Relaxed structures: Cmcm TiSi2(010) on Pnma Cd2GeAs4(101)

8 cells of TiSi2(010) on 1 of Cd2GeAs4(101), with [001] along [010]; the film is strained by +4.1% and +3.9% in the plane and −1.8% along its normal. The learned potential PET-MAD placed the film on the substrate, for up to three pairs of terminations. DFT then relaxed up to 6 Å on each side of the interface, with the rest of the substrate held and the rest of the film rigid, and the same atoms of each slab alone.

The interface (64 As, 32 Cd, 16 Ge, 64 Si and 32 Ti atoms), relaxed in r2SCAN+rVV10:
208
Lattice="7.4164 0 0 0 14.6401 0 0 0 50.4" pbc="T T F"
As 5.584 0.973 6.867
As 5.611 8.115 7.281
Cd 4.016 6.197 7.762
Cd 0.06 6.443 7.9
Cd 4.023 13.883 8.112
Cd 7.117 13.868 8.103
As 3.755 11.25 8.159
As 7.338 11.234 8.156
As 1.854 2.468 8.545
Ge 5.592 2.489 8.731
As 3.683 3.998 9.014
As 0.061 4.057 8.96
As 1.836 8.274 9.502
Ge 1.838 10.812 9.598
Ge 5.55 8.573 9.703
As 5.546 11.049 9.837
As 7.361 0.027 10.644
As 3.82 0.053 10.653
Ge 1.873 1.486 10.818
As 5.606 1.663 11.053
As 0.029 7.732 11.071
As 3.653 7.721 11.051
Cd 0.146 5.027 11.461
Cd 3.541 5.044 11.49
As 1.855 11.331 12.007
As 1.854 3.148 12.549
Cd 3.898 13.016 12.644
Cd 7.226 13.016 12.644
Cd 0.19 9.479 13.121
Cd 3.518 9.479 13.121
As 5.562 4.707 13.216
As 5.562 11.135 13.723
Cd 3.898 2.817 14.28
Cd 7.226 2.817 14.28
As 3.806 0.17 14.643
As 7.318 0.17 14.643
As 1.854 6.157 14.821
Ge 5.562 6.344 15.006
As 0.098 7.811 15.208
As 3.61 7.811 15.208
As 1.854 11.771 15.79
Ge 5.562 11.834 16.045
Ge 1.854 14.232 16.007
As 5.562 14.295 16.262
As 3.806 3.615 16.844
As 7.318 3.615 16.844
Ge 1.854 5.083 17.047
As 5.562 5.269 17.231
As 0.098 11.256 17.409
As 3.61 11.256 17.409
Cd 0.19 8.609 17.773
Cd 3.518 8.609 17.773
As 1.854 0.291 18.329
As 1.854 6.719 18.836
Cd 3.898 1.947 18.931
Cd 7.226 1.947 18.931
Cd 0.19 13.05 19.408
Cd 3.518 13.05 19.408
As 5.562 8.278 19.503
As 5.562 0.066 20.01
Cd 3.898 6.388 20.566
Cd 7.226 6.388 20.566
As 3.806 3.741 20.93
As 7.318 3.741 20.93
As 1.854 9.728 21.108
Ge 5.562 9.914 21.293
As 0.098 11.382 21.495
As 3.61 11.382 21.495
As 1.854 0.702 22.077
Ge 5.562 0.764 22.332
Ge 1.854 3.163 22.294
As 5.562 3.226 22.549
As 3.806 7.186 23.131
As 7.318 7.186 23.131
Ge 1.854 8.653 23.334
As 5.562 8.84 23.518
As 0.098 0.187 23.696
As 3.61 0.187 23.696
Cd 0.19 12.18 24.06
Cd 3.518 12.18 24.06
As 1.854 3.862 24.616
As 1.854 10.29 25.123
Cd 3.898 5.518 25.218
Cd 7.226 5.518 25.218
Cd 0.19 1.981 25.695
Cd 3.518 1.981 25.695
As 5.562 11.849 25.79
As 5.562 3.677 26.305
Cd 3.836 10.128 27.02
Cd 7.287 10.127 27.018
As 3.802 7.395 27.099
As 7.312 7.394 27.099
As 1.853 13.403 27.138
As 0.036 0.287 27.664
As 3.671 0.287 27.663
Ge 5.562 13.327 27.828
Ge 1.849 6.386 28.17
As 1.849 3.875 28.337
Ge 5.558 4.373 28.616
As 5.556 6.84 28.731
Ge 1.855 12.109 29.259
As 4.085 11.219 29.549
As 7.043 11.216 29.548
Cd 0.014 1.317 30.089
Cd 3.689 1.317 30.088
As 0.079 3.989 30.052
As 3.619 3.988 30.051
Cd 0.034 8.755 30.178
Cd 3.643 8.766 30.176
As 1.849 6.855 30.527
As 5.56 14.062 30.739
As 1.851 14.027 30.797
Ti 0.072 6.89 32.444
Ti 3.63 6.891 32.442
Ti 3.749 10.624 32.4
Ti 7.37 10.624 32.398
Ti 0.008 3.243 32.508
Ti 3.693 3.243 32.507
Si 5.559 8.725 32.625
Ti 3.723 14.29 32.552
Ti 7.395 14.29 32.552
Si 1.851 12.391 32.817
Si 5.559 12.421 32.814
Si 1.851 1.481 32.916
Si 5.559 1.497 32.854
Si 5.559 5.09 32.888
Si 1.851 8.855 32.872
Si 1.851 5.008 32.979
Si 3.745 8.767 34.39
Si 7.372 8.767 34.39
Si 3.705 12.372 34.432
Si 7.413 12.371 34.431
Si 3.718 1.462 34.517
Si 7.4 1.462 34.517
Si 3.718 5.099 34.503
Si 7.4 5.099 34.503
Ti 1.85 6.946 35.04
Ti 5.559 6.949 35.037
Ti 1.851 3.269 35.085
Ti 5.559 3.291 35.06
Ti 1.851 10.55 35.062
Ti 5.559 10.558 35.06
Ti 1.851 14.225 35.064
Ti 5.559 14.228 35.077
Si 1.851 1.433 37.045
Si 5.559 1.427 37.044
Si 3.708 3.271 37.021
Si 7.41 3.271 37.021
Si 1.851 5.111 37.047
Si 5.559 5.107 37.037
Si 3.703 6.935 36.997
Si 7.414 6.935 36.997
Si 1.851 8.761 37.033
Si 5.559 8.763 37.037
Si 3.705 10.585 37
Si 7.413 10.585 37
Si 1.851 12.407 37.034
Si 5.559 12.406 37.035
Si 3.705 14.239 37.003
Si 7.413 14.239 37.003
Ti 3.705 1.438 38.976
Ti 7.413 1.438 38.976
Ti 3.705 5.098 38.976
Ti 7.413 5.098 38.976
Ti 3.705 8.758 38.976
Ti 7.413 8.758 38.976
Ti 3.705 12.418 38.976
Ti 7.413 12.418 38.976
Si 1.851 3.268 39.554
Si 5.559 3.268 39.554
Si 1.851 6.928 39.554
Si 5.559 6.928 39.554
Si 1.851 10.588 39.554
Si 5.559 10.588 39.554
Si 1.851 14.248 39.554
Si 5.559 14.248 39.554
Si 3.704 3.267 41.152
Si 7.412 3.267 41.152
Si 3.704 6.927 41.152
Si 7.412 6.927 41.152
Si 3.704 10.587 41.152
Si 7.412 10.587 41.152
Si 3.704 14.247 41.152
Si 7.412 14.247 41.152
Ti 1.85 1.436 41.598
Ti 5.558 1.436 41.598
Ti 1.85 5.096 41.598
Ti 5.558 5.096 41.598
Ti 1.85 8.756 41.598
Ti 5.558 8.756 41.598
Ti 1.85 12.416 41.598
Ti 5.558 12.416 41.598
Si 3.702 1.435 43.574
Si 7.41 1.435 43.574
Si 1.854 3.271 43.599
Si 5.562 3.271 43.599
Si 3.702 5.095 43.574
Si 7.41 5.095 43.574
Si 1.854 6.931 43.599
Si 5.562 6.931 43.599
Si 3.702 8.755 43.574
Si 7.41 8.755 43.574
Si 1.854 10.591 43.599
Si 5.562 10.591 43.599
Si 3.702 12.415 43.574
Si 7.41 12.415 43.574
Si 1.854 14.252 43.599
Si 5.562 14.252 43.599

The slab of Pnma Cd2GeAs4(101) alone (64 As, 32 Cd and 16 Ge atoms), relaxed in r2SCAN+rVV10:
112
Lattice="7.4164 0 0 0 14.6401 0 0 0 38.4" pbc="T T F"
As 5.584 0.973 6.894
As 5.611 8.115 7.308
Cd 4.016 6.197 7.788
Cd 0.06 6.443 7.926
Cd 4.023 13.883 8.138
Cd 7.117 13.868 8.13
As 3.755 11.25 8.185
As 7.338 11.234 8.182
As 1.854 2.468 8.572
Ge 5.592 2.489 8.758
As 3.683 3.998 9.041
As 0.061 4.057 8.986
As 1.836 8.274 9.529
Ge 1.838 10.812 9.624
Ge 5.55 8.573 9.73
As 5.546 11.049 9.864
As 7.361 0.027 10.671
As 3.82 0.053 10.679
Ge 1.873 1.486 10.844
As 5.606 1.663 11.079
As 0.029 7.732 11.097
As 3.653 7.721 11.077
Cd 0.146 5.027 11.488
Cd 3.541 5.044 11.516
As 1.855 11.331 12.033
As 1.854 3.148 12.575
Cd 3.898 13.016 12.671
Cd 7.226 13.016 12.671
Cd 0.19 9.479 13.147
Cd 3.518 9.479 13.147
As 5.562 4.707 13.243
As 5.562 11.135 13.749
Cd 3.898 2.817 14.306
Cd 7.226 2.817 14.306
As 3.806 0.17 14.669
As 7.318 0.17 14.669
As 1.854 6.157 14.848
Ge 5.562 6.344 15.032
As 0.098 7.811 15.235
As 3.61 7.811 15.235
As 1.854 11.771 15.817
Ge 1.854 14.232 16.034
Ge 5.562 11.834 16.071
As 5.562 14.295 16.288
As 3.806 3.615 16.87
As 7.318 3.615 16.87
Ge 1.854 5.083 17.073
As 5.562 5.269 17.257
As 0.098 11.256 17.436
As 3.61 11.256 17.436
Cd 0.19 8.609 17.799
Cd 3.518 8.609 17.799
As 1.854 0.291 18.356
As 1.854 6.719 18.862
Cd 3.898 1.947 18.958
Cd 7.226 1.947 18.958
Cd 0.19 13.05 19.434
Cd 3.518 13.05 19.434
As 5.562 8.278 19.53
As 5.562 0.066 20.036
Cd 3.898 6.388 20.593
Cd 7.226 6.388 20.593
As 3.806 3.741 20.957
As 7.318 3.741 20.957
As 1.854 9.728 21.135
Ge 5.562 9.914 21.319
As 0.098 11.382 21.522
As 3.61 11.382 21.522
As 1.854 0.702 22.104
Ge 1.854 3.163 22.321
Ge 5.562 0.764 22.358
As 5.562 3.226 22.575
As 3.806 7.186 23.157
As 7.318 7.186 23.157
Ge 1.854 8.653 23.36
As 5.562 8.84 23.544
As 0.098 0.187 23.723
As 3.61 0.187 23.723
Cd 0.19 12.18 24.086
Cd 3.518 12.18 24.086
As 1.854 3.862 24.643
As 1.854 10.29 25.149
Cd 3.898 5.518 25.245
Cd 7.226 5.518 25.245
Cd 0.19 1.981 25.721
Cd 3.518 1.981 25.721
As 5.562 11.849 25.817
As 5.562 3.666 26.384
Cd 7.234 9.949 26.874
Cd 3.877 9.963 26.893
As 3.743 7.262 27.314
As 7.353 7.271 27.337
As 1.883 13.314 27.348
Ge 5.576 13.512 27.559
As 0.119 0.306 27.729
As 3.627 0.321 27.734
As 1.84 3.932 28.534
Ge 1.843 6.421 28.688
Ge 5.552 4.165 28.789
As 5.541 6.7 28.88
As 3.781 10.926 29.413
As 7.368 10.969 29.374
Ge 1.875 12.48 29.682
As 5.563 12.515 29.837
As 0.064 3.755 30.244
As 3.621 3.761 30.239
Cd 0.322 1.121 30.285
Cd 3.393 1.128 30.29
Cd 3.732 8.546 30.462
Cd 0.272 8.732 30.57
As 1.896 6.856 31.118
As 1.864 14.03 31.533

The strained slab of Cmcm TiSi2(010) alone (64 Si and 32 Ti atoms), relaxed in r2SCAN+rVV10:
96
Lattice="7.4164 0 0 0 14.6401 0 0 0 24" pbc="T T F"
Ti 3.704 3.285 6.52
Ti 7.412 3.285 6.52
Ti 3.704 6.945 6.52
Ti 7.412 6.945 6.52
Ti 3.704 10.605 6.52
Ti 7.412 10.605 6.52
Ti 3.704 14.265 6.52
Ti 7.412 14.265 6.52
Si 1.85 1.455 6.63
Si 5.558 1.455 6.63
Si 1.85 5.115 6.63
Si 5.558 5.115 6.63
Si 1.85 8.775 6.63
Si 5.558 8.775 6.63
Si 1.85 12.435 6.63
Si 5.558 12.435 6.63
Si 3.704 1.455 8.363
Si 7.413 1.455 8.363
Si 3.704 5.115 8.363
Si 7.413 5.115 8.363
Si 3.704 8.775 8.363
Si 7.413 8.775 8.363
Si 3.704 12.435 8.363
Si 7.413 12.435 8.363
Ti 1.851 3.285 8.926
Ti 5.559 3.285 8.926
Ti 1.851 6.945 8.926
Ti 5.559 6.945 8.926
Ti 1.851 10.605 8.926
Ti 5.559 10.605 8.926
Ti 1.851 14.265 8.926
Ti 5.559 14.265 8.926
Si 1.85 1.455 10.923
Si 5.558 1.455 10.923
Si 3.704 3.285 10.888
Si 7.412 3.285 10.888
Si 1.85 5.115 10.923
Si 5.558 5.115 10.923
Si 3.704 6.945 10.888
Si 7.412 6.945 10.888
Si 1.85 8.775 10.923
Si 5.558 8.775 10.923
Si 3.704 10.605 10.888
Si 7.412 10.605 10.888
Si 1.85 12.435 10.923
Si 5.558 12.435 10.923
Si 3.704 14.265 10.888
Si 7.412 14.265 10.888
Ti 3.704 1.455 12.853
Ti 7.412 1.455 12.853
Ti 3.704 5.115 12.853
Ti 7.412 5.115 12.853
Ti 3.704 8.775 12.853
Ti 7.412 8.775 12.853
Ti 3.704 12.435 12.853
Ti 7.412 12.435 12.853
Si 1.85 3.285 13.431
Si 5.558 3.285 13.431
Si 1.85 6.945 13.431
Si 5.558 6.945 13.431
Si 1.85 10.605 13.431
Si 5.558 10.605 13.431
Si 1.85 14.265 13.431
Si 5.558 14.265 13.431
Si 3.703 3.285 15.03
Si 7.411 3.285 15.03
Si 3.703 6.945 15.03
Si 7.411 6.945 15.03
Si 3.703 10.605 15.03
Si 7.411 10.605 15.03
Si 3.703 14.265 15.03
Si 7.411 14.265 15.03
Ti 1.849 1.453 15.475
Ti 5.557 1.453 15.475
Ti 1.849 5.113 15.475
Ti 5.557 5.113 15.475
Ti 1.849 8.773 15.475
Ti 5.557 8.773 15.475
Ti 1.849 12.434 15.475
Ti 5.557 12.434 15.475
Si 3.701 1.452 17.451
Si 7.409 1.452 17.451
Si 1.853 3.289 17.477
Si 5.561 3.289 17.477
Si 3.701 5.112 17.451
Si 7.409 5.112 17.451
Si 1.853 6.949 17.477
Si 5.561 6.949 17.477
Si 3.701 8.772 17.451
Si 7.409 8.772 17.451
Si 1.853 10.609 17.477
Si 5.561 10.609 17.477
Si 3.701 12.432 17.451
Si 7.409 12.432 17.451
Si 1.853 14.269 17.477
Si 5.561 14.269 17.477

The interface (64 As, 32 Cd, 16 Ge, 64 Si and 32 Ti atoms), relaxed in r2SCAN+rVV10:
208
Lattice="7.4164 0 0 0 14.6401 0 0 0 50.4" pbc="T T F"
As 5.584 0.973 6.562
As 5.611 8.115 6.976
Cd 4.016 6.197 7.457
Cd 0.06 6.443 7.595
Cd 4.023 13.883 7.806
Cd 7.117 13.868 7.798
As 3.755 11.25 7.854
As 7.338 11.234 7.851
As 1.854 2.468 8.24
Ge 5.592 2.489 8.426
As 3.683 3.998 8.709
As 0.061 4.057 8.655
As 1.836 8.274 9.197
Ge 1.838 10.812 9.293
Ge 5.55 8.573 9.398
As 5.546 11.049 9.532
As 7.361 0.027 10.339
As 3.82 0.053 10.348
Ge 1.873 1.486 10.512
As 5.606 1.663 10.747
As 3.653 7.721 10.746
As 0.029 7.732 10.765
Cd 0.146 5.027 11.156
Cd 3.541 5.044 11.184
As 1.855 11.331 11.702
As 1.854 3.148 12.244
Cd 3.898 13.016 12.339
Cd 7.226 13.016 12.339
Cd 0.19 9.479 12.816
Cd 3.518 9.479 12.816
As 5.562 4.707 12.911
As 5.562 11.135 13.418
Cd 3.898 2.817 13.974
Cd 7.226 2.817 13.974
As 3.806 0.17 14.338
As 7.318 0.17 14.338
As 1.854 6.157 14.516
Ge 5.562 6.344 14.7
As 0.098 7.811 14.903
As 3.61 7.811 14.903
As 1.854 11.771 15.485
Ge 5.562 11.834 15.74
Ge 1.854 14.232 15.702
As 5.562 14.295 15.957
As 3.806 3.615 16.539
As 7.318 3.615 16.539
Ge 1.854 5.083 16.741
As 5.562 5.269 16.926
As 0.098 11.256 17.104
As 3.61 11.256 17.104
Cd 0.19 8.609 17.467
Cd 3.518 8.609 17.467
As 1.854 0.291 18.024
As 1.854 6.719 18.531
Cd 3.898 1.947 18.626
Cd 7.226 1.947 18.626
Cd 0.19 13.05 19.103
Cd 3.518 13.05 19.103
As 5.562 8.278 19.198
As 5.562 0.066 19.705
Cd 3.898 6.388 20.261
Cd 7.226 6.388 20.261
As 3.806 3.741 20.625
As 7.318 3.741 20.625
As 1.854 9.728 20.803
Ge 5.562 9.914 20.987
As 0.098 11.382 21.19
As 3.61 11.382 21.19
As 1.854 0.702 21.772
Ge 5.562 0.764 22.027
Ge 1.854 3.163 21.989
As 5.562 3.226 22.244
As 3.806 7.186 22.826
As 7.318 7.186 22.826
Ge 1.854 8.653 23.028
As 5.562 8.84 23.213
As 0.098 0.187 23.391
As 3.61 0.187 23.391
Cd 0.19 12.18 23.754
Cd 3.518 12.18 23.754
As 1.854 3.862 24.311
As 1.854 10.29 24.818
Cd 3.898 5.518 24.913
Cd 7.226 5.518 24.913
Cd 0.19 1.981 25.39
Cd 3.518 1.981 25.39
As 5.562 11.849 25.485
As 5.562 3.652 26.134
Cd 3.937 9.879 26.412
Cd 7.188 9.879 26.412
As 3.782 7.267 26.924
As 7.339 7.267 26.924
Ge 5.561 13.512 27.236
As 1.851 13.255 27.26
As 0.106 0.305 27.455
As 3.598 0.304 27.455
Ge 1.852 6.46 28.223
As 1.852 3.972 28.323
Ge 5.56 4.347 28.524
As 5.56 6.819 28.543
As 3.766 10.796 28.909
As 7.354 10.795 28.909
Ge 1.852 12.192 29.534
As 5.56 12.352 29.479
Cd 4.132 1.193 29.902
Cd 6.986 1.193 29.902
As 0.053 3.808 29.972
As 3.65 3.808 29.971
Cd 3.945 8.844 30.53
Cd 7.172 8.843 30.53
As 1.851 7.158 30.629
As 1.851 0.168 30.93
Si 1.85 12.645 31.99
Si 5.559 1.724 32.176
Si 5.559 12.813 32.158
Si 1.85 5.498 32.356
Si 5.558 5.582 32.44
Si 1.85 1.905 32.641
Si 5.558 9.119 32.611
Si 1.85 9.278 32.654
Ti 3.719 3.742 32.819
Ti 7.398 3.742 32.819
Ti 0.068 7.356 32.939
Ti 3.632 7.356 32.939
Ti 3.759 11.008 32.925
Ti 7.358 11.008 32.925
Ti 3.719 14.608 32.851
Ti 7.398 14.608 32.851
Si 1.85 0.017 34.805
Si 5.558 0.022 34.821
Si 3.708 1.858 34.809
Si 7.409 1.858 34.809
Si 1.85 3.704 34.824
Si 5.558 3.689 34.791
Si 3.723 5.506 34.844
Si 7.393 5.506 34.844
Si 5.558 7.318 34.834
Si 3.715 12.821 34.837
Si 7.402 12.821 34.837
Si 1.85 7.358 34.881
Si 0.002 9.181 34.887
Si 3.698 9.181 34.887
Si 1.85 11.015 34.861
Si 5.558 11.016 34.876
Ti 1.85 1.855 36.787
Ti 5.558 1.852 36.816
Ti 1.85 5.514 36.822
Ti 5.558 5.505 36.831
Ti 1.85 9.182 36.844
Ti 5.558 9.171 36.839
Ti 1.85 12.835 36.826
Ti 5.558 12.848 36.828
Si 3.704 0.026 37.389
Si 7.412 0.026 37.389
Si 3.704 3.686 37.389
Si 7.412 3.686 37.389
Si 3.704 7.346 37.389
Si 7.412 7.346 37.389
Si 3.704 11.006 37.389
Si 7.412 11.006 37.389
Si 1.85 0.024 38.927
Si 5.558 0.024 38.927
Si 1.85 3.684 38.927
Si 5.558 3.684 38.927
Si 1.85 7.344 38.927
Si 5.558 7.344 38.927
Si 1.85 11.004 38.927
Si 5.558 11.004 38.927
Ti 3.705 1.853 39.474
Ti 7.413 1.853 39.474
Ti 3.705 5.513 39.474
Ti 7.413 5.513 39.474
Ti 3.705 9.173 39.474
Ti 7.413 9.173 39.474
Ti 3.705 12.833 39.474
Ti 7.413 12.833 39.474
Si 3.707 0.029 41.484
Si 7.415 0.029 41.484
Si 1.855 1.858 41.454
Si 5.563 1.858 41.454
Si 3.707 3.689 41.484
Si 7.415 3.689 41.484
Si 1.855 5.518 41.454
Si 5.563 5.518 41.454
Si 3.707 7.349 41.484
Si 7.415 7.349 41.484
Si 1.855 9.178 41.454
Si 5.563 9.178 41.454
Si 3.707 11.009 41.484
Si 7.415 11.009 41.484
Si 1.855 12.838 41.454
Si 5.563 12.838 41.454
Ti 1.851 0.022 43.416
Ti 5.56 0.022 43.416
Ti 1.851 3.682 43.416
Ti 5.56 3.682 43.416
Ti 1.851 7.342 43.416
Ti 5.56 7.342 43.416
Ti 1.851 11.002 43.416
Ti 5.56 11.002 43.416
Si 3.706 1.85 43.907
Si 7.415 1.85 43.907
Si 3.706 5.51 43.907
Si 7.415 5.51 43.907
Si 3.706 9.17 43.907
Si 7.415 9.17 43.907
Si 3.706 12.83 43.907
Si 7.415 12.83 43.907

The strained slab of Cmcm TiSi2(010) alone (64 Si and 32 Ti atoms), relaxed in r2SCAN+rVV10:
96
Lattice="7.4164 0 0 0 14.6401 0 0 0 25.6" pbc="T T F"
Si 1.847 1.835 7.13
Si 5.555 1.835 7.127
Si 1.847 5.494 7.128
Si 5.555 5.495 7.127
Si 1.847 9.155 7.129
Si 5.555 9.154 7.129
Si 1.847 12.815 7.128
Si 5.555 12.814 7.126
Ti 3.702 0.004 7.515
Ti 7.409 0.004 7.515
Ti 3.702 3.665 7.515
Ti 7.409 3.665 7.515
Ti 3.701 7.324 7.515
Ti 7.409 7.324 7.515
Ti 3.701 10.985 7.515
Ti 7.409 10.985 7.515
Si 1.847 0.005 9.479
Si 5.555 0.005 9.48
Si 3.701 1.835 9.479
Si 7.409 1.835 9.478
Si 1.847 3.665 9.479
Si 5.555 3.665 9.48
Si 3.701 5.495 9.479
Si 7.409 5.495 9.479
Si 1.847 7.326 9.48
Si 5.555 7.326 9.479
Si 3.701 9.155 9.478
Si 7.409 9.155 9.478
Si 1.847 10.985 9.479
Si 5.555 10.985 9.48
Si 3.701 12.816 9.479
Si 7.409 12.816 9.479
Ti 1.847 1.836 11.454
Ti 5.555 1.836 11.454
Ti 1.847 5.496 11.454
Ti 5.555 5.496 11.454
Ti 1.847 9.156 11.454
Ti 5.555 9.156 11.454
Ti 1.847 12.816 11.454
Ti 5.555 12.816 11.454
Si 3.701 0.006 12.036
Si 7.409 0.006 12.036
Si 3.701 3.666 12.036
Si 7.409 3.666 12.036
Si 3.701 7.326 12.036
Si 7.409 7.326 12.036
Si 3.701 10.986 12.036
Si 7.409 10.986 12.036
Si 1.847 0.004 13.574
Si 5.555 0.004 13.574
Si 1.847 3.664 13.574
Si 5.555 3.664 13.574
Si 1.847 7.324 13.574
Si 5.555 7.324 13.574
Si 1.847 10.984 13.574
Si 5.555 10.984 13.574
Ti 3.701 1.833 14.122
Ti 7.41 1.833 14.122
Ti 3.701 5.493 14.122
Ti 7.41 5.493 14.122
Ti 3.701 9.153 14.122
Ti 7.41 9.153 14.122
Ti 3.701 12.813 14.122
Ti 7.41 12.813 14.122
Si 3.704 0.009 16.131
Si 7.412 0.009 16.131
Si 1.851 1.838 16.101
Si 5.56 1.838 16.101
Si 3.704 3.669 16.131
Si 7.412 3.669 16.131
Si 1.851 5.498 16.101
Si 5.56 5.498 16.101
Si 3.704 7.329 16.131
Si 7.412 7.329 16.131
Si 1.851 9.158 16.101
Si 5.56 9.158 16.101
Si 3.704 10.989 16.131
Si 7.412 10.989 16.131
Si 1.851 12.818 16.101
Si 5.56 12.818 16.101
Ti 1.848 0.002 18.064
Ti 5.556 0.002 18.064
Ti 1.848 3.662 18.064
Ti 5.556 3.662 18.064
Ti 1.848 7.322 18.064
Ti 5.556 7.322 18.064
Ti 1.848 10.982 18.064
Ti 5.556 10.982 18.064
Si 3.703 1.83 18.554
Si 7.411 1.83 18.554
Si 3.703 5.49 18.554
Si 7.411 5.49 18.554
Si 3.703 9.15 18.554
Si 7.411 9.15 18.554
Si 3.703 12.81 18.554
Si 7.411 12.81 18.554

The interface (64 As, 32 Cd, 16 Ge, 64 Si and 32 Ti atoms), relaxed in r2SCAN+rVV10:
208
Lattice="7.4164 0 0 0 14.6401 0 0 0 50.4" pbc="T T F"
As 5.584 0.973 6.648
As 5.611 8.115 7.062
Cd 4.016 6.197 7.543
Cd 0.06 6.443 7.681
As 3.755 11.25 7.94
As 7.338 11.234 7.937
Cd 4.023 13.883 7.893
Cd 7.117 13.868 7.884
As 1.854 2.468 8.327
Ge 5.592 2.489 8.512
As 0.061 4.057 8.741
As 3.683 3.998 8.795
As 1.836 8.274 9.284
Ge 1.838 10.812 9.379
Ge 5.55 8.573 9.485
As 5.546 11.049 9.618
As 7.361 0.027 10.426
As 3.82 0.053 10.434
Ge 1.873 1.486 10.599
As 5.606 1.663 10.834
As 3.653 7.721 10.832
As 0.029 7.732 10.852
Cd 0.146 5.027 11.243
Cd 3.541 5.044 11.271
As 1.855 11.331 11.788
As 1.854 3.148 12.33
Cd 3.898 13.016 12.425
Cd 7.226 13.016 12.425
Cd 0.19 9.479 12.902
Cd 3.518 9.479 12.902
As 5.562 4.707 12.997
As 5.562 11.135 13.504
Cd 3.898 2.817 14.061
Cd 7.226 2.817 14.061
As 3.806 0.17 14.424
As 7.318 0.17 14.424
As 1.854 6.157 14.602
Ge 5.562 6.344 14.787
As 0.098 7.811 14.99
As 3.61 7.811 14.99
As 1.854 11.771 15.572
Ge 5.562 11.834 15.826
Ge 1.854 14.232 15.788
As 5.562 14.295 16.043
As 3.806 3.615 16.625
As 7.318 3.615 16.625
Ge 1.854 5.083 16.828
As 5.562 5.269 17.012
As 0.098 11.256 17.19
As 3.61 11.256 17.19
Cd 0.19 8.609 17.554
Cd 3.518 8.609 17.554
As 1.854 0.291 18.11
As 1.854 6.719 18.617
Cd 3.898 1.947 18.712
Cd 7.226 1.947 18.712
Cd 0.19 13.05 19.189
Cd 3.518 13.05 19.189
As 5.562 8.278 19.284
As 5.562 0.066 19.791
Cd 3.898 6.388 20.348
Cd 7.226 6.388 20.348
As 3.806 3.741 20.711
As 7.318 3.741 20.711
As 1.854 9.728 20.889
Ge 5.562 9.914 21.074
As 0.098 11.382 21.277
As 3.61 11.382 21.277
As 1.854 0.702 21.859
Ge 5.562 0.764 22.113
Ge 1.854 3.163 22.076
As 5.562 3.226 22.33
As 3.806 7.186 22.912
As 7.318 7.186 22.912
Ge 1.854 8.653 23.115
As 5.562 8.84 23.299
As 0.098 0.187 23.477
As 3.61 0.187 23.477
Cd 0.19 12.18 23.841
Cd 3.518 12.18 23.841
As 1.854 3.862 24.397
As 1.854 10.29 24.904
Cd 3.898 5.518 24.999
Cd 7.226 5.518 24.999
Cd 0.19 1.981 25.476
Cd 3.518 1.981 25.476
As 5.562 11.849 25.571
As 5.563 3.668 26.233
Cd 3.982 9.816 26.414
Cd 7.28 9.981 26.689
As 3.755 7.23 27.031
As 7.414 7.27 26.977
As 1.707 13.433 27.053
Ge 5.493 13.496 27.314
As 3.559 0.336 27.545
As 7.368 0.407 27.577
Ge 1.841 6.433 28.384
As 1.936 3.965 28.52
As 5.609 6.821 28.546
Ge 5.643 4.355 28.637
As 3.717 10.846 28.842
As 7.196 10.663 29.246
Ge 1.71 12.159 29.157
As 5.47 12.384 29.525
Cd 3.966 0.964 30.149
As 0.105 3.676 30.149
As 3.792 3.696 30.136
Cd 7.137 0.956 30.234
As 1.387 7.365 30.574
Cd 3.182 9.215 30.688
As 1.853 14.03 30.673
Cd 6.176 8.388 30.772
Si 3.97 4.64 32.549
Si 0.244 4.539 32.612
Si 2.038 6.215 32.609
Si 4.075 0.964 32.805
Si 2.034 2.664 32.831
Si 5.77 6.36 32.782
Si 4.036 11.93 32.831
Si 5.858 13.75 32.773
Si 0.164 0.968 32.937
Si 5.815 2.748 32.903
Si 4.177 8.32 32.892
Si 5.879 10.205 32.93
Si 2.066 10.325 32.902
Si 0.21 11.967 32.894
Si 2.113 13.543 32.936
Si 0.339 8.426 33.069
Ti 3.934 2.861 34.741
Ti 0.259 6.46 34.738
Ti 3.927 6.51 34.744
Ti 0.232 2.854 34.84
Ti 4.012 10.149 34.85
Ti 3.975 13.819 34.785
Ti 0.262 10.202 34.944
Ti 0.276 13.806 34.858
Si 2.104 1.036 35.344
Si 5.818 1.018 35.338
Si 2.102 4.673 35.328
Si 5.796 4.682 35.293
Si 2.103 8.334 35.34
Si 5.824 12.017 35.32
Si 5.841 8.291 35.352
Si 2.131 11.995 35.397
Si 0.256 1.015 36.937
Si 3.962 1.022 36.923
Si 0.239 4.683 36.893
Si 3.967 4.682 36.897
Si 3.968 8.326 36.923
Si 0.247 12.004 36.949
Si 3.985 12.002 36.942
Si 0.261 8.315 36.95
Ti 2.112 2.845 37.472
Ti 5.82 2.845 37.472
Ti 2.112 6.505 37.472
Ti 5.82 6.505 37.472
Ti 2.112 10.165 37.472
Ti 5.82 10.165 37.472
Ti 2.112 13.825 37.472
Ti 5.82 13.825 37.472
Si 0.258 2.846 39.427
Si 3.966 2.846 39.427
Si 0.258 6.506 39.427
Si 3.966 6.506 39.427
Si 0.258 10.166 39.427
Si 3.966 10.166 39.427
Si 0.258 13.826 39.427
Si 3.966 13.826 39.427
Si 2.109 1.017 39.452
Si 5.818 1.017 39.452
Si 2.109 4.677 39.452
Si 5.818 4.677 39.452
Si 2.109 8.337 39.452
Si 5.818 8.337 39.452
Si 2.109 11.997 39.452
Si 5.818 11.997 39.452
Ti 0.257 1.011 41.392
Ti 3.965 1.011 41.392
Ti 0.257 4.671 41.392
Ti 3.965 4.671 41.392
Ti 0.257 8.332 41.392
Ti 3.965 8.332 41.392
Ti 0.257 11.992 41.392
Ti 3.965 11.992 41.392
Si 2.115 2.842 41.969
Si 5.823 2.842 41.969
Si 2.115 6.502 41.969
Si 5.823 6.502 41.969
Si 2.115 10.162 41.969
Si 5.823 10.162 41.969
Si 2.115 13.822 41.969
Si 5.823 13.822 41.969
Si 0.262 2.841 43.668
Si 3.97 2.841 43.668
Si 0.262 6.501 43.668
Si 3.97 6.501 43.668
Si 0.262 10.161 43.668
Si 3.97 10.161 43.668
Si 0.262 13.821 43.668
Si 3.97 13.821 43.668
Ti 2.115 1.011 43.815
Ti 5.823 1.011 43.815
Ti 2.115 4.671 43.815
Ti 5.823 4.671 43.815
Ti 2.115 8.331 43.815
Ti 5.823 8.331 43.815
Ti 2.115 11.991 43.815
Ti 5.823 11.991 43.815
